Relaxed structures: Fm-3m LiI(100) on P4/nmm SnO(001)

4 cells of LiI(100) on 5 of SnO(001), with [01-1] along [120]; the film is strained by +0.6% and +0.6% in the plane and −0.2% along its normal. The learned potential PET-MAD placed the film on the substrate, for up to three pairs of terminations. DFT then relaxed up to 6 Å on each side of the interface, with the rest of the substrate held and the rest of the film rigid, and the same atoms of each slab alone.

The interface (28 I, 28 Li, 50 O and 50 Sn atoms), relaxed in r2SCAN+rVV10:
156
Lattice="3.7972 7.5945 0 -7.5945 3.7972 0 0 0 57.6" pbc="T T F"
Sn -3.802 1.901 7.192
Sn -0.005 1.901 7.192
Sn -3.802 5.698 7.192
Sn -0.005 5.698 7.192
Sn -3.802 9.496 7.192
O -0.006 0.004 8.354
O -1.905 1.902 8.354
O -3.803 3.801 8.354
O -0.006 3.801 8.354
O -5.702 5.699 8.354
O -1.905 5.699 8.354
O 1.892 5.699 8.354
O -3.803 7.598 8.354
O -0.006 7.598 8.354
O -1.905 9.496 8.354
Sn -5.7 3.8 9.507
Sn -1.903 3.8 9.507
Sn 1.894 3.8 9.507
Sn -1.903 7.598 9.507
Sn 1.894 7.598 9.507
Sn -3.797 1.899 12.098
Sn 0 1.899 12.098
Sn -3.797 5.696 12.098
Sn 0 5.696 12.098
Sn -3.797 9.493 12.098
O 0 0 13.25
O -1.899 1.899 13.25
O -3.797 3.797 13.25
O 0 3.797 13.25
O -5.696 5.696 13.25
O -1.899 5.696 13.25
O 1.899 5.696 13.25
O -3.797 7.594 13.25
O 0 7.594 13.25
O -1.899 9.493 13.25
Sn -5.696 3.797 14.401
Sn -1.899 3.797 14.401
Sn 1.899 3.797 14.401
Sn -1.899 7.594 14.401
Sn 1.899 7.594 14.401
Sn -3.797 1.899 16.869
Sn 0 1.899 16.869
Sn -3.797 5.696 16.869
Sn 0 5.696 16.869
Sn -3.797 9.493 16.869
O 0 0 18.02
O -1.899 1.899 18.02
O -3.797 3.797 18.02
O 0 3.797 18.02
O -5.696 5.696 18.02
O -1.899 5.696 18.02
O 1.899 5.696 18.02
O -3.797 7.594 18.02
O 0 7.594 18.02
O -1.899 9.493 18.02
Sn -5.696 3.797 19.172
Sn -1.899 3.797 19.172
Sn 1.899 3.797 19.172
Sn -1.899 7.594 19.172
Sn 1.899 7.594 19.172
Sn -3.797 1.899 21.639
Sn 0 1.899 21.639
Sn -3.797 5.696 21.639
Sn 0 5.696 21.639
Sn -3.797 9.493 21.639
O 0 0 22.791
O -1.899 1.899 22.791
O -3.797 3.797 22.791
O 0 3.797 22.791
O -5.696 5.696 22.791
O -1.899 5.696 22.791
O 1.899 5.696 22.791
O -3.797 7.594 22.791
O 0 7.594 22.791
O -1.899 9.493 22.791
Sn -5.696 3.797 23.943
Sn -1.899 3.797 23.943
Sn 1.899 3.797 23.943
Sn -1.899 7.594 23.943
Sn 1.899 7.594 23.943
Sn 0.033 1.882 26.461
Sn -3.796 5.669 26.461
Sn -0.003 5.701 26.452
Sn -3.781 9.524 26.465
Sn -0.025 9.49 26.465
O -1.894 1.883 27.556
O -3.797 3.773 27.636
O 0.032 3.789 27.587
O -5.667 5.684 27.642
O -1.903 5.663 27.608
O 1.905 5.733 27.589
O -3.793 7.599 27.557
O -0.037 7.595 27.614
O -7.57 3.814 27.659
O -1.911 9.502 27.655
Sn -5.669 7.618 28.749
Sn -5.679 3.798 28.807
Sn -1.873 3.759 28.751
Sn -1.929 7.575 28.765
Sn 1.885 7.614 28.763
I 3.179 6.481 32.521
I -0.522 8.574 32.535
I 1.085 2.78 32.577
I -2.617 4.871 32.589
Li -5.461 3.805 32.676
Li -1.655 2.059 32.809
Li 0.346 5.661 32.813
Li -3.335 7.658 32.799
Li 1.22 2.807 35.507
Li -2.591 4.755 35.535
Li 3.146 6.615 35.492
Li -0.643 8.543 35.526
I -1.621 1.877 35.62
I -5.417 3.773 35.58
I 0.283 5.683 35.609
I -3.515 7.585 35.617
Li -1.616 1.884 38.565
I 1.232 2.833 38.565
Li -5.413 3.783 38.565
I -2.565 4.732 38.565
Li 0.283 5.681 38.565
I 3.131 6.631 38.565
Li -3.515 7.58 38.565
I -0.667 8.529 38.565
I -1.616 1.884 41.545
Li 1.232 2.833 41.545
I -5.413 3.783 41.545
Li -2.565 4.732 41.545
I 0.283 5.681 41.545
Li 3.131 6.631 41.545
I -3.515 7.58 41.545
Li -0.667 8.529 41.545
Li -1.616 1.884 44.525
I 1.232 2.833 44.525
Li -5.413 3.783 44.525
I -2.565 4.732 44.525
Li 0.283 5.681 44.525
I 3.131 6.631 44.525
Li -3.515 7.58 44.525
I -0.667 8.529 44.525
I -1.614 1.885 47.434
I -5.411 3.783 47.434
I 0.284 5.682 47.434
I -3.513 7.581 47.434
Li 1.246 2.845 47.561
Li -2.551 4.744 47.561
Li 3.145 6.643 47.561
Li -0.652 8.541 47.561
Li -1.613 1.891 50.224
Li -5.41 3.789 50.224
Li 0.285 5.688 50.224
Li -3.512 7.587 50.224
I 1.233 2.834 50.482
I -2.564 4.732 50.482
I 3.132 6.631 50.482
I -0.665 8.53 50.482

The strained slab of Fm-3m LiI(100) alone (28 I and 28 Li atoms), relaxed in r2SCAN+rVV10:
56
Lattice="3.7972 7.5945 0 -7.5945 3.7972 0 0 0 32" pbc="T T F"
I 1.234 2.823 7.064
I -2.563 4.722 7.064
I 3.132 6.621 7.064
I -0.665 8.519 7.064
Li -1.614 1.878 7.321
Li -5.411 3.776 7.321
Li 0.285 5.675 7.321
Li -3.512 7.574 7.321
Li 1.233 2.828 9.986
Li -2.564 4.727 9.986
Li 3.132 6.625 9.986
Li -0.665 8.524 9.986
I -1.615 1.876 10.111
I -5.412 3.774 10.111
I 0.284 5.673 10.111
I -3.513 7.571 10.111
Li -1.615 1.874 13.019
I 1.232 2.824 13.019
Li -5.413 3.773 13.019
I -2.565 4.722 13.019
Li 0.283 5.671 13.019
I 3.131 6.621 13.019
Li -3.514 7.57 13.019
I -0.666 8.52 13.019
I -1.615 1.874 15.999
Li 1.232 2.824 15.999
I -5.413 3.773 15.999
Li -2.565 4.722 15.999
I 0.283 5.671 15.999
Li 3.131 6.621 15.999
I -3.514 7.57 15.999
Li -0.666 8.52 15.999
Li -1.615 1.874 18.979
I 1.232 2.824 18.979
Li -5.413 3.773 18.979
I -2.565 4.722 18.979
Li 0.283 5.671 18.979
I 3.131 6.621 18.979
Li -3.514 7.57 18.979
I -0.666 8.52 18.979
I -1.614 1.875 21.888
I -5.411 3.774 21.888
I 0.285 5.672 21.888
I -3.512 7.571 21.888
Li 1.247 2.836 22.015
Li -2.55 4.734 22.015
Li 3.145 6.633 22.015
Li -0.652 8.531 22.015
Li -1.613 1.881 24.678
Li -5.41 3.78 24.678
Li 0.286 5.678 24.678
Li -3.511 7.577 24.678
I 1.234 2.824 24.936
I -2.563 4.722 24.936
I 3.132 6.621 24.936
I -0.665 8.52 24.936
